Relaxed structures: LiAuBr2

In LiAuBr2, a fraction x of the Li atoms was replaced by Na. Every composition used one cell of 16 atoms with 4 of these sites, and the atoms and the lattice relaxed.

LiAuBr2 (R-3m), relaxed in PBEsol (GPAW):
{"group": "R-3m", "cell": {"a": 3.955, "c": 22.857}, "sites": [["Au", "3b", 0, 0, 0.5], ["Br", "6c", 0, 0, 0.3944], ["Li", "3a", 0, 0, 0]]}

LiAuBr2 (R-3m), relaxed in PBEsol+D3 (SIESTA) (doubtful: it relaxed to a cell whose proportions differ from the given one's by over 8%):
{"group": "R-3m", "cell": {"a": 3.702, "c": 23.159}, "sites": [["Au", "3b", 0, 0, 0.5], ["Br", "6c", 0, 0, 0.3954], ["Li", "3a", 0, 0, 0]]}

NaLi3Au4Br8 (R-3m), relaxed in r2SCAN (VASP):
{"group": "R-3m", "cell": {"a": 8.156, "c": 23.062}, "sites": [["Au", "3b", 0, 0, 0.5], ["Au", "9d", 0, 0.5, 0.5], ["Br", "6c", 0, 0, 0.3954], ["Br", "18h", 0.0163, 0.5081, 0.3958], ["Li", "9e", 0, 0.5, 0], ["Na", "3a", 0, 0, 0]]}

NaLi3Au4Br8 (R-3m), relaxed in PBEsol+D3 (SIESTA) (doubtful: it relaxed to a cell whose proportions differ from the given one's by over 8%):
{"group": "R-3m", "cell": {"a": 7.557, "c": 23.341}, "sites": [["Au", "3b", 0, 0, 0.5], ["Au", "9d", 0, 0.5, 0.5], ["Br", "6c", 0, 0, 0.3958], ["Br", "18h", 0.0156, 0.5078, 0.3967], ["Li", "9e", 0, 0.5, 0], ["Na", "3a", 0, 0, 0]]}

NaLiAu2Br4 (P2/m), relaxed in PBEsol (GPAW):
{"group": "P2/m", "cell": {"a": 7.443, "b": 4.153, "c": 7.996, "beta": 107.63}, "sites": [["Au", "1f", 0, 0.5, 0.5], ["Au", "1g", 0.5, 0, 0.5], ["Br", "2m", 0.4087, 0, 0.1836], ["Br", "2n", 0.1315, 0.5, 0.8145], ["Li", "1e", 0.5, 0.5, 0], ["Na", "1a", 0, 0, 0]]}

NaLiAu2Br4 (P2/m), relaxed in r2SCAN (VASP):
{"group": "P2/m", "cell": {"a": 7.347, "b": 4.118, "c": 8.006, "beta": 105.8}, "sites": [["Au", "1f", 0, 0.5, 0.5], ["Au", "1g", 0.5, 0, 0.5], ["Br", "2m", 0.4019, 0, 0.1874], ["Br", "2n", 0.1319, 0.5, 0.8095], ["Li", "1e", 0.5, 0.5, 0], ["Na", "1a", 0, 0, 0]]}

Na3LiAu4Br8 (R-3m), relaxed in r2SCAN (VASP):
{"group": "R-3m", "cell": {"a": 8.569, "c": 23.244}, "sites": [["Au", "3a", 0, 0, 0], ["Au", "9e", 0, 0.5, 0], ["Br", "6c", 0, 0, 0.1031], ["Br", "18h", 0.0178, 0.5089, 0.1034], ["Li", "3b", 0, 0, 0.5], ["Na", "9d", 0, 0.5, 0.5]]}

NaAuBr2 (R-3m), relaxed in PBEsol (GPAW):
{"group": "R-3m", "cell": {"a": 4.505, "c": 22.863}, "sites": [["Au", "3b", 0, 0, 0.5], ["Br", "6c", 0, 0, 0.3948], ["Na", "3a", 0, 0, 0]]}

NaAuBr2 (R-3m), relaxed in r2SCAN (VASP):
{"group": "R-3m", "cell": {"a": 4.379, "c": 23.386}, "sites": [["Au", "3b", 0, 0, 0.5], ["Br", "6c", 0, 0, 0.3972], ["Na", "3a", 0, 0, 0]]}
